Relaxed structures from a DFT study of Fe on Al's site at the coherent twin boundary on (111) in Al (Fm-3m)

They can include metastable forms and reference structures, such as a clean host or a free molecule. Learned potentials proposed many of the starting structures, and made any amorphous part.

A guest at one site (Al191Fe, net moment 2 μB), relaxed in r2SCAN:
192
Lattice="8.4746 -4.8928 0 0 9.7857 0 0 0 37.0074" pbc="T T T"
Al 2.825 0.041 0.016
Al 1.448 2.426 0.016
Al 4.202 2.426 0.016
Al 5.65 -3.262 2.26
Al 1.447 -0.755 2.26
Al 4.203 -0.755 2.26
Al 7.062 -0.816 2.26
Al 0.069 1.631 2.26
Fe 2.825 1.631 2.261
Al 5.581 1.631 2.26
Al 1.447 4.018 2.26
Al 4.203 4.018 2.26
Al 7.062 4.077 2.26
Al 0 6.524 2.26
Al 2.825 6.524 2.26
Al 1.448 0.836 4.506
Al 4.202 0.836 4.506
Al 2.825 3.221 4.506
Al 7.086 -4.062 4.554
Al 5.625 -1.618 4.554
Al 8.448 -1.615 4.566
Al 7.038 0.83 4.554
Al 5.677 3.277 4.566
Al 1.411 5.68 4.554
Al 4.238 5.68 4.554
Al 2.825 8.124 4.566
Al 0.025 8.168 4.554
Al 2.825 0 6.834
Al 1.413 2.446 6.834
Al 4.237 2.446 6.834
Al 7.057 -2.443 6.864
Al 0.01 0.006 6.858
Al 5.64 0.006 6.858
Al 8.469 0.002 6.864
Al 7.067 2.45 6.864
Al 2.825 4.881 6.858
Al 5.655 4.895 6.864
Al 1.413 7.333 6.864
Al 4.237 7.333 6.864
Al 5.65 -3.262 9.194
Al 1.414 -0.815 9.186
Al 4.236 -0.815 9.186
Al 7.062 -0.815 9.188
Al 0.001 1.632 9.186
Al 2.825 1.631 9.174
Al 5.649 1.632 9.186
Al 1.412 4.076 9.186
Al 4.238 4.076 9.186
Al 7.063 4.078 9.188
Al 0 6.524 9.194
Al 2.825 6.523 9.188
Al 4.237 -2.446 11.518
Al 7.063 -2.446 11.518
Al 0 0 11.517
Al 2.825 0 11.517
Al 5.65 0 11.517
Al 1.413 2.446 11.517
Al 4.237 2.446 11.517
Al 7.062 2.447 11.518
Al 0 4.892 11.518
Al 2.825 4.893 11.517
Al 5.65 4.892 11.518
Al 1.413 7.339 11.518
Al 7.063 -4.077 13.825
Al 2.825 -1.631 13.825
Al 5.649 -1.63 13.825
Al 1.412 0.815 13.824
Al 4.238 0.815 13.824
Al 7.062 0.816 13.825
Al 0 3.262 13.825
Al 2.825 3.262 13.824
Al 5.649 3.262 13.825
Al 1.413 5.708 13.825
Al 4.237 5.708 13.825
Al 0 8.155 13.825
Al 5.65 -3.262 16.141
Al 1.413 -0.816 16.14
Al 4.237 -0.816 16.14
Al 7.062 -0.815 16.14
Al 0 1.631 16.14
Al 2.825 1.631 16.139
Al 5.65 1.631 16.14
Al 1.412 4.078 16.14
Al 4.238 4.078 16.14
Al 7.062 4.077 16.14
Al 0 6.524 16.141
Al 2.825 6.524 16.14
Al 4.237 -2.446 18.452
Al 7.063 -2.446 18.452
Al 0 0 18.452
Al 2.825 0 18.452
Al 5.65 0 18.452
Al 1.412 2.447 18.452
Al 4.238 2.447 18.452
Al 7.062 2.446 18.452
Al 0 4.892 18.452
Al 2.825 4.893 18.452
Al 5.65 4.892 18.452
Al 1.413 7.34 18.452
Al 7.063 -4.077 20.763
Al 2.825 -1.631 20.764
Al 5.649 -1.631 20.763
Al 1.413 0.816 20.763
Al 4.237 0.816 20.763
Al 7.062 0.816 20.763
Al 0 3.262 20.764
Al 2.825 3.261 20.763
Al 5.65 3.262 20.764
Al 1.413 5.708 20.763
Al 4.237 5.708 20.763
Al 0 8.155 20.763
Al 5.65 -3.262 23.078
Al 1.412 -0.815 23.077
Al 4.237 -0.815 23.077
Al 7.062 -0.815 23.078
Al 0 1.631 23.077
Al 2.825 1.631 23.077
Al 5.65 1.631 23.077
Al 1.413 4.077 23.077
Al 4.237 4.077 23.077
Al 7.062 4.078 23.078
Al 0 6.524 23.078
Al 2.825 6.523 23.078
Al 4.237 -2.446 25.387
Al 7.062 -2.446 25.387
Al 0 0 25.387
Al 2.825 0 25.387
Al 5.65 0 25.387
Al 1.412 2.447 25.387
Al 4.238 2.447 25.387
Al 7.062 2.447 25.387
Al 0 4.893 25.387
Al 2.825 4.893 25.387
Al 5.65 4.893 25.387
Al 1.413 7.339 25.387
Al 7.063 -4.077 27.718
Al 2.825 -1.631 27.718
Al 5.65 -1.631 27.718
Al 1.413 0.816 27.717
Al 4.237 0.816 27.717
Al 7.062 0.816 27.718
Al 0 3.262 27.718
Al 2.825 3.261 27.717
Al 5.65 3.262 27.718
Al 1.413 5.708 27.718
Al 4.237 5.708 27.718
Al 0 8.155 27.718
Al 4.237 -2.446 30.047
Al 7.063 -2.447 30.047
Al 2.825 0 30.048
Al 5.651 0 30.047
Al 1.412 2.447 30.048
Al 4.238 2.447 30.048
Al 7.062 2.446 30.047
Al 0 4.893 30.047
Al 2.825 4.894 30.047
Al 5.649 4.893 30.047
Al 8.474 4.892 30.047
Al 1.412 7.34 30.047
Al 5.65 -3.262 32.349
Al 0 6.524 32.349
Al 1.411 -0.814 32.357
Al 4.238 -0.814 32.357
Al 7.064 -0.816 32.355
Al 0.001 1.629 32.357
Al 2.825 1.631 32.37
Al 5.649 1.629 32.357
Al 1.414 4.078 32.357
Al 4.236 4.078 32.357
Al 7.061 4.076 32.355
Al 2.825 6.526 32.355
Al 2.825 -1.621 34.67
Al 5.655 -1.634 34.664
Al 1.413 0.816 34.693
Al 4.237 0.816 34.693
Al 7.068 0.812 34.664
Al 0.009 3.257 34.67
Al 2.825 3.261 34.693
Al 5.641 3.257 34.67
Al 8.469 3.259 34.664
Al 1.413 5.715 34.664
Al 4.237 5.715 34.664
Al 7.057 5.705 34.664
Al 7.086 -2.461 36.976
Al 4.238 -2.418 36.976
Al 5.676 -0.015 36.963
Al 7.038 2.432 36.976
Al 0.025 4.879 36.976
Al 2.825 4.924 36.963
Al 5.625 4.879 36.976
Al 8.448 4.877 36.963
Al 1.412 7.367 36.976

A guest at one site (Al191Fe, net moment 2.1 μB), relaxed in r2SCAN:
192
Lattice="8.4746 -4.8928 0 0 9.7857 0 0 0 37.0074" pbc="T T T"
Al 5.65 -3.262 2.274
Al 1.411 -0.813 2.282
Al 4.239 -0.813 2.282
Al 7.064 -0.816 2.281
Al 0.002 1.628 2.282
Al 2.825 1.631 2.295
Al 5.648 1.628 2.282
Al 1.415 4.077 2.282
Al 4.234 4.077 2.282
Al 7.06 4.076 2.281
Al 0 6.524 2.274
Al 2.825 6.526 2.281
Al 2.825 -1.621 4.593
Al 5.654 -1.634 4.589
Al 1.415 0.817 4.618
Al 4.235 0.817 4.618
Al 7.067 0.813 4.589
Al 0.008 3.257 4.593
Al 2.825 3.259 4.618
Al 5.642 3.257 4.593
Al 8.47 3.259 4.589
Al 1.412 5.714 4.589
Al 4.238 5.714 4.589
Al 7.057 5.706 4.589
Al 7.088 -2.462 6.899
Al 4.238 -2.416 6.899
Al 5.679 -0.017 6.88
Al 7.036 2.431 6.899
Al 0.027 4.878 6.899
Al 2.825 4.927 6.88
Al 5.623 4.878 6.899
Al 8.445 4.876 6.88
Al 1.412 7.37 6.899
Al 2.825 0.042 6.956
Al 1.449 2.426 6.956
Al 4.201 2.426 6.956
Al 5.65 -3.262 9.203
Al 1.428 -0.754 9.203
Al 4.222 -0.754 9.203
Al 7.067 -0.818 9.203
Al 0.061 1.613 9.203
Fe 2.825 1.631 9.203
Al 5.589 1.613 9.203
Al 1.458 4.033 9.203
Al 4.192 4.033 9.203
Al 7.058 4.075 9.203
Al 0 6.524 9.203
Al 2.825 6.529 9.203
Al 7.088 -2.462 11.507
Al 4.238 -2.416 11.507
Al 2.825 0.042 11.451
Al 5.679 -0.017 11.527
Al 1.449 2.426 11.451
Al 4.201 2.426 11.451
Al 7.036 2.431 11.507
Al 0.027 4.878 11.507
Al 2.825 4.927 11.527
Al 5.623 4.878 11.507
Al 8.445 4.876 11.527
Al 1.412 7.37 11.507
Al 2.825 -1.621 13.813
Al 5.654 -1.634 13.818
Al 1.415 0.817 13.788
Al 4.235 0.817 13.788
Al 7.067 0.813 13.818
Al 0.008 3.257 13.813
Al 2.825 3.259 13.788
Al 5.642 3.257 13.813
Al 8.47 3.259 13.818
Al 1.412 5.714 13.818
Al 4.238 5.714 13.818
Al 7.057 5.706 13.818
Al 5.65 -3.262 16.133
Al 1.411 -0.813 16.125
Al 4.239 -0.813 16.125
Al 7.064 -0.816 16.126
Al 0.002 1.628 16.125
Al 2.825 1.631 16.112
Al 5.648 1.628 16.125
Al 1.415 4.077 16.125
Al 4.234 4.077 16.125
Al 7.06 4.076 16.126
Al 0 6.524 16.133
Al 2.825 6.526 16.126
Al 4.237 -2.446 18.439
Al 7.062 -2.446 18.439
Al 2.825 0 18.437
Al 5.651 -0.001 18.44
Al 1.413 2.446 18.437
Al 4.237 2.446 18.437
Al 7.062 2.447 18.439
Al 0 4.893 18.439
Al 2.825 4.894 18.44
Al 5.65 4.893 18.439
Al 8.474 4.892 18.44
Al 1.413 7.339 18.439
Al 7.062 -4.077 20.749
Al 2.825 -1.631 20.749
Al 5.649 -1.631 20.749
Al 1.412 0.815 20.75
Al 4.237 0.815 20.75
Al 7.062 0.816 20.749
Al 0 3.262 20.749
Al 2.825 3.262 20.75
Al 5.649 3.262 20.749
Al 1.412 5.708 20.749
Al 4.237 5.708 20.749
Al 0 8.155 20.749
Al 5.65 -3.262 23.065
Al 1.412 -0.816 23.066
Al 4.237 -0.816 23.066
Al 7.062 -0.815 23.065
Al -0.001 1.631 23.066
Al 2.825 1.631 23.066
Al 5.65 1.631 23.066
Al 1.412 4.078 23.066
Al 4.238 4.078 23.066
Al 7.062 4.077 23.065
Al 0 6.524 23.065
Al 2.825 6.524 23.065
Al 4.237 -2.447 25.375
Al 7.062 -2.446 25.375
Al 0 0 25.376
Al 2.825 -0.001 25.377
Al 5.65 0 25.376
Al 1.412 2.447 25.377
Al 4.238 2.447 25.377
Al 7.062 2.446 25.375
Al 0 4.893 25.375
Al 2.825 4.893 25.376
Al 5.65 4.893 25.375
Al 1.412 7.339 25.375
Al 7.062 -4.077 27.707
Al 5.65 -1.631 27.707
Al 8.473 -1.63 27.707
Al 1.412 0.815 27.707
Al 4.238 0.815 27.707
Al 7.063 0.816 27.707
Al 2.825 3.263 27.707
Al 5.651 3.263 27.707
Al 1.412 5.709 27.707
Al 4.238 5.709 27.707
Al 0 8.154 27.707
Al 2.825 8.153 27.707
Al 4.237 -2.447 30.039
Al 7.062 -2.446 30.039
Al 0 0 30.038
Al 2.825 -0.001 30.038
Al 5.65 0 30.038
Al 1.412 2.447 30.038
Al 4.238 2.447 30.038
Al 7.062 2.446 30.039
Al 0 4.893 30.039
Al 2.825 4.893 30.038
Al 5.65 4.893 30.039
Al 1.412 7.339 30.039
Al 5.65 -3.262 32.349
Al 1.412 -0.816 32.349
Al 4.237 -0.816 32.349
Al 7.062 -0.815 32.349
Al -0.001 1.631 32.349
Al 2.825 1.631 32.348
Al 5.65 1.631 32.349
Al 1.412 4.078 32.349
Al 4.238 4.078 32.349
Al 7.062 4.077 32.349
Al 0 6.524 32.349
Al 2.825 6.524 32.349
Al 7.062 -4.077 34.665
Al 2.825 -1.631 34.665
Al 5.649 -1.631 34.665
Al 1.412 0.815 34.664
Al 4.237 0.815 34.664
Al 7.062 0.816 34.665
Al 0 3.262 34.665
Al 2.825 3.262 34.664
Al 5.649 3.262 34.665
Al 1.412 5.708 34.665
Al 4.237 5.708 34.665
Al 0 8.155 34.665
Al 4.237 -2.446 36.975
Al 7.062 -2.446 36.975
Al 2.825 0 36.977
Al 5.651 -0.001 36.975
Al 1.413 2.446 36.977
Al 4.237 2.446 36.977
Al 7.062 2.447 36.975
Al 0 4.893 36.975
Al 2.825 4.894 36.975
Al 5.65 4.893 36.975
Al 8.474 4.892 36.975
Al 1.413 7.339 36.975

A guest at one site (Al191Fe, net moment 2.2 μB), relaxed in r2SCAN:
192
Lattice="8.4746 -4.8928 0 0 9.7857 0 0 0 37.0074" pbc="T T T"
Al 5.659 -3.267 2.28
Al 1.41 -0.814 2.302
Al 4.242 -0.819 2.276
Al 7.063 -0.81 2.276
Al 0 1.629 2.302
Al 2.815 1.625 2.28
Al 5.645 1.629 2.276
Al 1.412 4.083 2.276
Al 4.233 4.074 2.276
Al 7.064 4.079 2.302
Al 0 6.535 2.28
Al 2.83 6.522 2.276
Al 7.097 -4.098 4.632
Al 2.846 -1.643 4.58
Al 5.672 -1.645 4.591
Al 1.377 0.795 4.632
Al 4.214 0.803 4.591
Al 7.063 0.842 4.591
Al 2.802 3.248 4.591
Al 5.628 3.249 4.58
Al 0 3.287 4.58
Al 1.412 5.735 4.591
Al 4.261 5.696 4.591
Al 0 8.195 4.632
Al 7.099 -2.507 6.879
Al 4.239 -2.447 6.875
Fe 0 0 6.893
Al 2.754 -0.001 6.879
Al 5.65 0 6.877
Al 1.376 2.386 6.879
Al 4.236 2.445 6.875
Al 7.096 2.508 6.879
Al 0 4.895 6.875
Al 2.825 4.893 6.877
Al 5.72 4.892 6.879
Al 1.378 7.401 6.879
Al 5.623 -3.246 9.197
Al 1.383 -0.799 9.155
Al 4.218 -0.802 9.18
Al 7.061 -0.839 9.18
Al 0 1.597 9.155
Al 2.852 1.646 9.197
Al 5.671 1.641 9.18
Al 1.414 4.054 9.18
Al 4.257 4.09 9.18
Al 7.092 4.094 9.155
Al 0 6.493 9.197
Al 2.804 6.534 9.18
Al 7.064 -2.451 11.508
Al 4.232 -2.443 11.51
Al 0 0 11.495
Al 2.82 0.001 11.508
Al 5.65 0 11.503
Al 1.411 2.442 11.508
Al 4.243 2.449 11.51
Al 7.065 2.45 11.508
Al 0 4.887 11.51
Al 2.825 4.893 11.503
Al 5.654 4.894 11.508
Al 1.409 7.343 11.508
Al 7.061 -4.077 13.816
Al 2.824 -1.631 13.821
Al 5.65 -1.63 13.816
Al 1.413 0.816 13.816
Al 4.238 0.815 13.816
Al 7.062 0.815 13.816
Al 0 3.261 13.821
Al 2.825 3.263 13.816
Al 5.65 3.262 13.821
Al 1.413 5.708 13.816
Al 4.237 5.708 13.816
Al 0 8.154 13.816
Al 5.652 -3.263 16.131
Al 1.413 -0.816 16.132
Al 4.237 -0.816 16.132
Al 7.063 -0.815 16.132
Al 0 1.631 16.132
Al 2.823 1.63 16.131
Al 5.649 1.632 16.132
Al 1.412 4.077 16.132
Al 4.238 4.076 16.132
Al 7.062 4.077 16.132
Al 0 6.526 16.131
Al 2.825 6.525 16.132
Al 4.238 -2.447 18.444
Al 7.062 -2.445 18.442
Al 0 0 18.444
Al 2.826 0 18.442
Al 5.65 0 18.445
Al 1.413 2.448 18.442
Al 4.237 2.446 18.444
Al 7.061 2.445 18.442
Al 0 4.893 18.444
Al 2.825 4.893 18.445
Al 5.648 4.892 18.442
Al 1.414 7.338 18.442
Al 7.061 -4.077 20.754
Al 2.824 -1.631 20.754
Al 5.65 -1.631 20.755
Al 1.413 0.816 20.754
Al 4.237 0.816 20.755
Al 7.063 0.816 20.755
Al 0 3.261 20.754
Al 2.825 3.261 20.755
Al 5.65 3.262 20.754
Al 1.412 5.709 20.755
Al 4.238 5.709 20.755
Al 0 8.154 20.754
Al 5.65 -3.262 23.072
Al 1.412 -0.815 23.071
Al 4.237 -0.816 23.07
Al 7.063 -0.816 23.07
Al 0 1.631 23.071
Al 2.825 1.631 23.072
Al 5.65 1.631 23.07
Al 1.412 4.077 23.07
Al 4.238 4.077 23.07
Al 7.062 4.077 23.071
Al 0 6.524 23.072
Al 2.825 6.524 23.07
Al 4.237 -2.446 25.38
Al 7.062 -2.446 25.38
Al 0 0 25.379
Al 2.825 0 25.38
Al 5.65 0 25.379
Al 1.413 2.446 25.38
Al 4.238 2.447 25.38
Al 7.062 2.446 25.38
Al 0 4.893 25.38
Al 2.825 4.893 25.379
Al 5.65 4.893 25.38
Al 1.412 7.339 25.38
Al 7.061 -4.077 27.709
Al 2.825 -1.631 27.711
Al 5.65 -1.631 27.711
Al 1.413 0.816 27.709
Al 4.237 0.815 27.711
Al 7.062 0.815 27.711
Al 0 3.262 27.711
Al 2.825 3.262 27.711
Al 5.65 3.262 27.711
Al 1.412 5.708 27.711
Al 4.237 5.708 27.711
Al 0 8.154 27.709
Al 4.237 -2.446 30.042
Al 7.062 -2.446 30.042
Al 0 0 30.041
Al 2.825 0 30.042
Al 5.65 0 30.043
Al 1.413 2.446 30.042
Al 4.237 2.446 30.042
Al 7.062 2.446 30.042
Al 0 4.893 30.042
Al 2.825 4.893 30.043
Al 5.65 4.893 30.042
Al 1.412 7.339 30.042
Al 5.65 -3.262 32.352
Al 1.413 -0.816 32.351
Al 4.237 -0.815 32.351
Al 7.062 -0.816 32.351
Al 0 1.631 32.351
Al 2.825 1.631 32.352
Al 5.65 1.631 32.351
Al 1.412 4.077 32.351
Al 4.238 4.077 32.351
Al 7.062 4.077 32.351
Al 0 6.524 32.352
Al 2.825 6.524 32.351
Al 7.062 -4.078 34.665
Al 2.826 -1.631 34.665
Al 5.65 -1.631 34.665
Al 1.412 0.815 34.665
Al 4.237 0.815 34.665
Al 7.062 0.816 34.665
Al 0 3.263 34.665
Al 2.825 3.262 34.665
Al 5.649 3.261 34.665
Al 1.412 5.709 34.665
Al 4.238 5.708 34.665
Al 0 8.155 34.665
Al 4.239 -2.448 36.976
Al 7.065 -2.446 36.977
Al 0 0 36.988
Al 2.824 -0.002 36.977
Al 5.65 0 36.97
Al 1.41 2.447 36.977
Al 4.235 2.445 36.976
Al 7.061 2.448 36.977
Al 0 4.895 36.976
Al 2.825 4.893 36.97
Al 5.651 4.891 36.977
Al 1.414 7.341 36.977

A guest at one site (Al191Fe, net moment 2 μB), relaxed in r2SCAN:
192
Lattice="8.4746 -4.8928 0 0 9.7857 0 0 0 37.0074" pbc="T T T"
Al 5.675 -3.277 2.279
Al 1.412 -0.773 2.326
Al 4.265 -0.832 2.265
Al 7.088 -0.83 2.279
Al 0.037 1.61 2.326
Al 2.788 1.61 2.326
Al 5.624 1.616 2.279
Al 1.412 4.11 2.265
Al 4.211 4.063 2.279
Al 7.034 4.061 2.265
Al 0 6.553 2.279
Al 2.825 6.553 2.279
Al 7.134 -4.077 4.571
Al 2.788 -1.569 4.571
Al 5.649 -1.631 4.573
Fe 1.412 0.815 4.552
Al 4.165 0.816 4.571
Al 7.062 0.815 4.572
Al 0.036 3.199 4.571
Al 2.789 3.199 4.571
Al 5.65 3.262 4.573
Al 1.412 5.708 4.573
Al 4.237 5.708 4.572
Al 0.036 8.217 4.571
Al 0.039 0.022 6.806
Al 2.786 0.022 6.806
Al 1.412 2.402 6.806
Al 4.211 -2.431 6.86
Al 7.037 -2.432 6.872
Al 5.623 0.015 6.86
Al 4.263 2.461 6.872
Al 7.089 2.462 6.86
Al 0 4.862 6.86
Al 2.825 4.862 6.86
Al 5.676 4.908 6.86
Al 1.412 7.31 6.872
Al 1.412 -0.814 9.16
Al 4.228 -0.81 9.184
Al 7.06 -0.812 9.19
Al 0.001 1.63 9.16
Al 2.824 1.63 9.16
Al 5.654 1.631 9.19
Al 8.473 1.627 9.19
Al 1.412 4.067 9.184
Al 4.24 4.081 9.19
Al 7.072 4.083 9.184
Al 2.827 6.52 9.19
Al 5.645 6.524 9.19
Al 4.237 -2.445 11.515
Al 7.065 -2.448 11.516
Al 0.002 0.001 11.507
Al 2.822 0.001 11.507
Al 5.648 -0.001 11.515
Al 1.412 2.444 11.507
Al 4.235 2.445 11.516
Al 7.062 2.448 11.515
Al 0.002 4.892 11.515
Al 2.823 4.892 11.515
Al 5.651 4.892 11.515
Al 1.412 7.342 11.516
Al 2.826 -1.63 13.82
Al 5.651 -1.632 13.821
Al 1.412 0.815 13.823
Al 4.237 0.814 13.82
Al 7.062 0.815 13.823
Al 0.001 3.263 13.82
Al 2.823 3.263 13.82
Al 5.648 3.261 13.821
Al 8.473 3.263 13.82
Al 1.412 5.71 13.821
Al 4.237 5.708 13.823
Al 7.062 5.707 13.82
Al 5.65 -3.262 16.136
Al 1.412 -0.815 16.136
Al 4.238 -0.816 16.136
Al 7.063 -0.816 16.136
Al 0 1.631 16.136
Al 2.825 1.631 16.136
Al 5.649 1.63 16.136
Al 1.412 4.079 16.136
Al 4.237 4.077 16.136
Al 7.061 4.077 16.136
Al 0 6.524 16.136
Al 2.825 6.524 16.136
Al 4.237 -2.446 18.448
Al 7.063 -2.447 18.448
Al 0 0 18.447
Al 2.825 0 18.447
Al 5.65 0 18.448
Al 1.412 2.447 18.447
Al 4.237 2.446 18.448
Al 7.062 2.447 18.448
Al 0 4.893 18.448
Al 2.825 4.893 18.448
Al 5.65 4.893 18.448
Al 1.412 7.34 18.448
Al 7.063 -4.077 20.76
Al 2.824 -1.631 20.76
Al 5.65 -1.631 20.76
Al 1.412 0.815 20.76
Al 4.237 0.816 20.76
Al 7.062 0.815 20.76
Al 0 3.261 20.76
Al 2.825 3.261 20.76
Al 5.65 3.262 20.76
Al 1.412 5.708 20.76
Al 4.237 5.708 20.76
Al 0.001 8.155 20.76
Al 5.65 -3.262 23.074
Al 1.412 -0.815 23.075
Al 4.238 -0.816 23.074
Al 7.063 -0.816 23.074
Al 0 1.631 23.075
Al 2.824 1.631 23.075
Al 5.649 1.631 23.074
Al 1.412 4.078 23.074
Al 4.237 4.077 23.074
Al 7.062 4.077 23.074
Al 0 6.524 23.074
Al 2.825 6.524 23.074
Al 4.238 -2.446 25.384
Al 7.062 -2.447 25.384
Al -0.001 0 25.383
Al 2.826 0 25.383
Al 5.65 0 25.384
Al 1.412 2.447 25.383
Al 4.237 2.446 25.384
Al 7.062 2.446 25.384
Al 0 4.893 25.384
Al 2.825 4.893 25.384
Al 5.65 4.893 25.384
Al 1.412 7.34 25.384
Al 7.061 -4.078 27.715
Al 2.825 -1.632 27.715
Al 5.65 -1.631 27.714
Al 1.412 0.815 27.714
Al 4.238 0.815 27.715
Al 7.062 0.815 27.714
Al 0 3.263 27.715
Al 2.825 3.263 27.715
Al 5.649 3.262 27.714
Al 1.412 5.709 27.714
Al 4.237 5.708 27.714
Al -0.001 8.154 27.715
Al 4.237 -2.446 30.046
Al 7.062 -2.446 30.045
Al 0 0 30.045
Al 2.825 0 30.045
Al 5.65 0 30.046
Al 1.412 2.447 30.045
Al 4.237 2.447 30.045
Al 7.063 2.446 30.046
Al 0 4.893 30.046
Al 2.825 4.893 30.046
Al 5.65 4.893 30.046
Al 1.412 7.339 30.045
Al 5.65 -3.262 32.353
Al 1.412 -0.815 32.355
Al 4.238 -0.816 32.353
Al 7.062 -0.816 32.353
Al 0 1.631 32.355
Al 2.825 1.631 32.355
Al 5.65 1.631 32.353
Al 1.412 4.079 32.353
Al 4.237 4.077 32.353
Al 7.061 4.077 32.353
Al 0 6.524 32.353
Al 2.825 6.524 32.353
Al 2.826 -1.629 34.67
Al 5.651 -1.632 34.668
Al 1.412 0.815 34.684
Al 4.236 0.813 34.67
Al 7.062 0.815 34.661
Al 0.002 3.262 34.67
Al 2.822 3.262 34.67
Al 5.648 3.261 34.668
Al 8.473 3.264 34.67
Al 1.412 5.71 34.668
Al 4.237 5.708 34.661
Al 7.064 5.706 34.67
Al 7.071 -2.451 36.977
Al 4.244 -2.45 36.973
Al 0 0 37.002
Al 2.825 0 37.002
Al 5.656 -0.004 36.973
Al 1.412 2.446 37.002
Al 4.229 2.442 36.977
Al 7.056 2.443 36.973
Al 0 4.9 36.973
Al 2.825 4.9 36.973
Al 5.644 4.889 36.973
Al 1.412 7.349 36.977

A guest at one site (Al191Fe, net moment 2 μB), relaxed in r2SCAN:
192
Lattice="8.4746 -4.8928 0 0 9.7857 0 0 0 37.0074" pbc="T T T"
Al 1.377 -0.795 2.192
Al 4.212 -0.801 2.242
Al 7.062 -0.845 2.242
Al 0 1.59 2.192
Al 5.675 1.646 2.242
Al 1.412 4.048 2.242
Al 4.263 4.092 2.242
Al 7.098 4.098 2.192
Al 2.8 6.539 2.242
Al 5.623 -3.246 2.256
Al 2.852 1.647 2.256
Al 0 6.493 2.256
Al 7.062 -4.077 4.528
Al 1.412 0.815 4.528
Al 0 8.155 4.528
Al 2.817 -1.626 4.553
Al 5.645 -1.628 4.558
Al 4.242 0.818 4.558
Al 7.062 0.81 4.558
Al 0 3.253 4.553
Al 2.83 3.265 4.558
Al 5.658 3.267 4.553
Al 1.412 5.703 4.558
Al 4.233 5.711 4.558
Al 0 0 6.846
Al 4.235 -2.445 6.86
Al 7.062 -2.449 6.859
Al 2.823 0.002 6.859
Al 5.65 0 6.867
Al 1.413 2.444 6.859
Al 4.239 2.448 6.86
Al 7.065 2.447 6.859
Al 0 4.89 6.86
Al 2.825 4.893 6.867
Al 5.652 4.895 6.859
Al 1.41 7.34 6.859
Al 5.65 -3.262 9.191
Al 1.412 -0.815 9.189
Al 4.236 -0.816 9.19
Al 7.063 -0.816 9.19
Al 0 1.631 9.189
Al 2.824 1.631 9.191
Al 5.65 1.632 9.19
Al 1.412 4.077 9.19
Al 4.238 4.077 9.19
Al 7.063 4.078 9.189
Al 0 6.524 9.191
Al 2.825 6.525 9.19
Al 4.237 -2.446 11.52
Al 7.062 -2.445 11.519
Al 0 0 11.522
Al 2.826 0 11.519
Al 5.65 0 11.521
Al 1.413 2.448 11.519
Al 4.238 2.447 11.52
Al 7.061 2.446 11.519
Al 0 4.893 11.52
Al 2.825 4.893 11.521
Al 5.649 4.893 11.519
Al 1.413 7.338 11.519
Al 7.061 -4.077 13.829
Al 2.825 -1.631 13.829
Al 5.65 -1.631 13.828
Al 1.413 0.816 13.829
Al 4.237 0.816 13.828
Al 7.062 0.816 13.828
Al 0 3.262 13.829
Al 2.825 3.262 13.828
Al 5.65 3.262 13.829
Al 1.412 5.708 13.828
Al 4.238 5.708 13.828
Al 0 8.154 13.829
Al 5.65 -3.262 16.144
Al 1.412 -0.815 16.144
Al 4.237 -0.815 16.143
Al 7.062 -0.816 16.143
Al 0 1.631 16.144
Al 2.825 1.631 16.144
Al 5.65 1.631 16.143
Al 1.412 4.077 16.143
Al 4.238 4.077 16.143
Al 7.063 4.078 16.144
Al 0 6.524 16.144
Al 2.825 6.524 16.143
Al 4.237 -2.446 18.455
Al 7.062 -2.447 18.455
Al 0 0 18.455
Al 2.824 0 18.455
Al 5.65 0 18.455
Al 1.412 2.446 18.455
Al 4.237 2.446 18.455
Al 7.062 2.447 18.455
Al 0 4.893 18.455
Al 2.825 4.893 18.455
Al 5.65 4.893 18.455
Al 1.412 7.34 18.455
Al 7.063 -4.078 20.767
Al 2.825 -1.631 20.766
Al 5.65 -1.631 20.767
Al 1.412 0.815 20.767
Al 4.237 0.815 20.767
Al 7.062 0.816 20.767
Al 0 3.262 20.766
Al 2.825 3.262 20.767
Al 5.65 3.262 20.766
Al 1.412 5.709 20.767
Al 4.238 5.708 20.767
Al 0 8.155 20.767
Al 5.65 -3.262 23.081
Al 1.413 -0.816 23.082
Al 4.237 -0.816 23.082
Al 7.062 -0.816 23.082
Al 0 1.632 23.082
Al 2.825 1.631 23.081
Al 5.65 1.631 23.082
Al 1.412 4.077 23.082
Al 4.238 4.077 23.082
Al 7.061 4.077 23.082
Al 0 6.524 23.081
Al 2.825 6.524 23.082
Al 4.238 -2.447 25.39
Al 7.061 -2.446 25.392
Al 0 0 25.389
Al 2.826 0 25.392
Al 5.65 0 25.39
Al 1.413 2.447 25.392
Al 4.237 2.446 25.39
Al 7.062 2.445 25.392
Al 0 4.893 25.39
Al 2.825 4.893 25.39
Al 5.649 4.893 25.392
Al 1.413 7.338 25.392
Al 7.063 -4.078 27.721
Al 2.824 -1.631 27.72
Al 5.65 -1.632 27.72
Al 1.412 0.815 27.721
Al 4.236 0.816 27.72
Al 7.063 0.816 27.72
Al 0 3.261 27.72
Al 2.825 3.261 27.72
Al 5.65 3.262 27.72
Al 1.412 5.709 27.72
Al 4.238 5.709 27.72
Al 0 8.155 27.721
Al 5.65 0 30.043
Al 2.825 4.893 30.043
Al 4.239 -2.448 30.05
Al 7.065 -2.447 30.052
Al 0 0 30.064
Al 2.823 -0.002 30.052
Al 1.41 2.445 30.052
Al 4.235 2.445 30.05
Al 7.062 2.449 30.052
Al 0 4.895 30.05
Al 5.652 4.891 30.052
Al 1.413 7.342 30.052
Al 5.658 -3.267 32.357
Al 1.412 -0.815 32.382
Al 4.242 -0.818 32.353
Al 7.062 -0.81 32.353
Al 0 1.631 32.382
Al 2.817 1.626 32.357
Al 5.645 1.628 32.353
Al 1.412 4.083 32.353
Al 4.233 4.074 32.353
Al 7.062 4.077 32.382
Al 0 6.533 32.357
Al 2.83 6.521 32.353
Al 7.098 -4.098 34.719
Al 2.852 -1.647 34.655
Al 5.675 -1.646 34.669
Al 1.377 0.795 34.719
Al 4.212 0.801 34.669
Al 7.062 0.845 34.669
Al 2.8 3.247 34.669
Al 5.623 3.246 34.655
Al 0 3.293 34.655
Al 1.412 5.737 34.669
Al 4.263 5.694 34.669
Al 0 8.196 34.719
Al 7.096 -2.505 36.959
Al 4.237 -2.446 36.959
Fe 0 0 36.959
Al 2.757 0 36.959
Al 5.65 0 36.959
Al 1.379 2.388 36.959
Al 4.237 2.446 36.959
Al 7.096 2.505 36.959
Al 0 4.893 36.959
Al 2.825 4.893 36.959
Al 5.717 4.893 36.959
Al 1.379 7.398 36.959
